Relaxed surfaces of Co3W (P63/mmc)

Miller indices refer to the conventional cell with roughly a = 5.1 Å, c = 4.1 Å. A slab's termination, or an adsorbate's site, needn't be the most stable one. Unless it was free, the lattice is the bulk crystal's, which may come from another functional.

A (0001) slab (36 Co and 12 W atoms), relaxed in r2SCAN:
48
Lattice="5.1026 0 0 0 8.7277 0 0 0 25.0679" pbc="T T F"
Co 1.286 0.73 7.376
Co 3.817 0.73 7.376
Co 2.551 2.931 7.386
Co 1.265 5.093 7.376
Co 3.837 5.093 7.376
Co 0 7.295 7.386
W 0 2.89 7.507
W 2.551 7.254 7.507
Co 0 1.408 9.438
W 2.551 1.468 9.42
Co 1.298 3.658 9.44
Co 3.805 3.658 9.44
W 0 5.831 9.42
Co 2.551 5.772 9.438
Co 1.253 8.022 9.44
Co 3.849 8.022 9.44
Co 1.256 0.709 11.499
Co 3.847 0.709 11.499
W 0 2.897 11.522
Co 2.551 2.954 11.5
Co 1.296 5.073 11.499
Co 3.807 5.073 11.499
Co 0 7.317 11.5
W 2.551 7.261 11.522
W 2.551 1.467 13.546
W 0 5.831 13.546
Co 0 1.41 13.568
Co 1.296 3.655 13.569
Co 3.807 3.655 13.569
Co 2.551 5.774 13.568
Co 1.256 8.019 13.569
Co 3.847 8.019 13.569
Co 1.253 0.706 15.628
Co 3.849 0.706 15.628
W 0 2.896 15.648
Co 2.551 2.956 15.629
Co 1.298 5.07 15.628
Co 3.805 5.07 15.628
Co 0 7.32 15.629
W 2.551 7.26 15.648
W 2.551 1.474 17.561
W 0 5.838 17.561
Co 0 1.433 17.681
Co 1.265 3.634 17.692
Co 3.837 3.634 17.692
Co 2.551 5.796 17.681
Co 1.286 7.998 17.692
Co 3.817 7.998 17.692

A (10-10) slab (24 Co and 8 W atoms, net moment 1.8 μB), relaxed in r2SCAN:
32
Lattice="4.1312 0 0 0 5.1026 0 0 0 30.7767" pbc="T T F"
Co 3.098 1.259 7.381
Co 3.098 3.843 7.381
Co 1.033 0 8.035
W 1.033 2.551 8.168
W 3.098 0 9.512
Co 3.098 2.551 9.645
Co 1.033 1.298 10.304
Co 1.033 3.805 10.304
Co 3.098 1.293 11.732
Co 3.098 3.809 11.732
Co 1.033 2.551 12.424
W 1.033 0 12.493
W 3.098 2.551 13.918
Co 3.098 0 13.981
Co 1.033 1.255 14.679
Co 1.033 3.847 14.679
Co 3.098 1.255 16.098
Co 3.098 3.847 16.098
Co 1.033 0 16.796
W 1.033 2.551 16.859
W 3.098 0 18.284
Co 3.098 2.551 18.353
Co 1.033 1.293 19.044
Co 1.033 3.809 19.044
Co 3.098 1.298 20.473
Co 3.098 3.805 20.473
Co 1.033 2.551 21.132
W 1.033 0 21.265
W 3.098 2.551 22.609
Co 3.098 0 22.742
Co 1.033 1.259 23.396
Co 1.033 3.843 23.396

A (20-21) slab (72 Co and 24 W atoms), relaxed in r2SCAN:
96
Lattice="9.7109 0 0 -2.6811 9.7478 0 0 0 24.8299" pbc="T T F"
Co 4.357 0.063 7.425
Co 8.644 2.3 7.378
Co 3.802 2.358 7.367
Co 3.016 4.937 7.425
Co 2.462 7.232 7.367
Co 7.303 7.174 7.378
W 7.814 4.652 7.535
W 6.474 9.526 7.535
Co 6.758 0.582 7.649
Co 5.417 5.456 7.649
Co 6.135 2.916 7.665
Co 4.794 7.789 7.665
Co 1.969 0.63 7.785
W 1.295 3.075 7.796
Co 0.628 5.504 7.785
W -0.046 7.949 7.796
Co 0.224 1.359 9.336
Co 5.016 1.376 9.32
W 4.358 3.823 9.291
Co -1.116 6.232 9.336
Co 3.675 6.25 9.32
W 3.017 8.697 9.291
Co -0.447 3.87 9.359
Co -1.787 8.744 9.359
Co 2.618 2.019 9.65
W 7.468 2.024 9.601
Co 1.278 6.893 9.65
W 6.127 6.898 9.601
Co 1.933 4.492 9.673
Co 6.84 4.468 9.681
Co 5.5 9.342 9.681
Co 0.592 9.366 9.673
Co 1.55 0.419 11.259
Co 6.418 0.389 11.271
W 0.866 2.842 11.311
Co 5.733 2.886 11.279
Co 0.209 5.293 11.259
Co 5.078 5.263 11.271
W -0.475 7.716 11.311
Co 4.393 7.76 11.279
Co 8.823 1.022 11.572
W 3.988 1.075 11.647
Co 3.32 3.506 11.639
Co 8.147 3.518 11.581
W 2.647 5.949 11.647
Co 7.483 5.896 11.572
Co 1.979 8.38 11.639
Co 6.807 8.392 11.581
W 7.064 1.865 13.182
Co 1.563 4.296 13.249
Co 6.391 4.308 13.19
W 5.723 6.739 13.182
Co 0.223 9.17 13.249
Co 5.05 9.182 13.19
Co 2.228 1.918 13.258
Co 0.888 6.792 13.258
W 0.475 0.098 13.519
W -0.866 4.972 13.519
Co 5.318 0.054 13.551
Co -0.209 2.522 13.571
Co 4.633 2.552 13.559
Co 3.978 4.928 13.551
Co -1.55 7.395 13.571
Co 3.293 7.426 13.559
Co 2.871 3.347 15.149
Co 1.53 8.221 15.149
W 3.584 0.917 15.229
Co 8.433 0.922 15.18
Co 7.778 3.322 15.157
W 2.243 5.791 15.229
Co 7.093 5.796 15.18
Co 6.437 8.196 15.157
Co 1.116 1.582 15.494
Co 6.036 1.564 15.51
Co 0.447 3.945 15.471
W 5.353 3.991 15.539
Co 4.695 6.438 15.51
Co -0.224 6.456 15.494
Co -0.894 8.819 15.471
W 4.012 8.865 15.539
Co -0.628 2.31 17.045
W -1.295 4.739 17.033
Co -1.969 7.184 17.045
W -2.636 9.613 17.033
Co 4.917 0.025 17.164
Co 4.294 2.359 17.181
Co 3.576 4.899 17.164
Co 2.953 7.232 17.181
W 1.897 3.162 17.295
W 0.556 8.036 17.295
Co 6.695 2.877 17.405
Co 5.354 7.751 17.405
Co 2.408 0.641 17.452
Co 7.249 0.582 17.463
Co 1.067 5.515 17.452
Co 5.909 5.456 17.463

A (10-11) slab (48 Co and 16 W atoms), relaxed in r2SCAN:
64
Lattice="6.5653 0 0 2.5995 9.2995 0 0 0 26.2785" pbc="T T F"
Co 3.586 0.071 7.437
Co 2.584 2.475 7.447
Co 1.603 4.72 7.437
Co 7.166 7.125 7.447
W 1.288 0.533 8.447
W 5.871 5.183 8.447
Co 6.938 2.875 8.453
Co 4.955 7.525 8.453
W 4.593 1.869 8.829
Co 3.594 4.213 8.82
W 2.61 6.519 8.829
Co 8.176 8.863 8.82
Co 2.305 2.32 9.888
Co 1.321 4.604 9.883
Co 6.887 6.969 9.888
Co 5.903 9.254 9.883
Co 6.591 1.389 10.401
Co 5.614 3.648 10.389
Co 4.608 6.039 10.401
Co 3.631 8.298 10.389
Co 4.321 1.763 11.36
W 3.319 4.085 11.397
Co 2.338 6.413 11.36
W 7.901 8.735 11.397
W 1.999 0.781 11.896
Co 1.002 3.107 11.87
W 6.581 5.431 11.896
Co 5.585 7.757 11.87
Co 6.261 1.219 12.89
Co 5.293 3.473 12.88
Co 4.279 5.869 12.89
Co 3.31 8.123 12.88
Co 4.005 0.284 13.398
Co 3.036 2.538 13.389
Co 2.022 4.933 13.398
Co 7.619 7.187 13.389
Co 1.73 0.65 14.408
W 7.299 2.975 14.382
Co 6.312 5.299 14.408
W 5.316 7.625 14.382
Co 4.976 1.994 14.919
W 3.996 4.321 14.882
Co 2.994 6.643 14.919
W 8.578 8.971 14.882
Co 3.684 0.109 15.89
Co 2.707 2.368 15.877
Co 1.701 4.759 15.89
Co 7.29 7.018 15.877
Co 0.428 1.437 16.39
Co 5.994 3.803 16.396
Co 5.01 6.087 16.39
Co 4.011 8.452 16.396
W 4.705 1.887 17.449
W 2.722 6.537 17.449
Co 3.721 4.193 17.458
Co 8.303 8.843 17.458
Co 2.36 0.882 17.825
W 1.444 3.224 17.832
Co 6.942 5.532 17.825
W 6.026 7.873 17.832
Co 6.714 1.282 18.831
Co 5.712 3.686 18.841
Co 4.731 5.932 18.831
Co 3.729 8.336 18.841
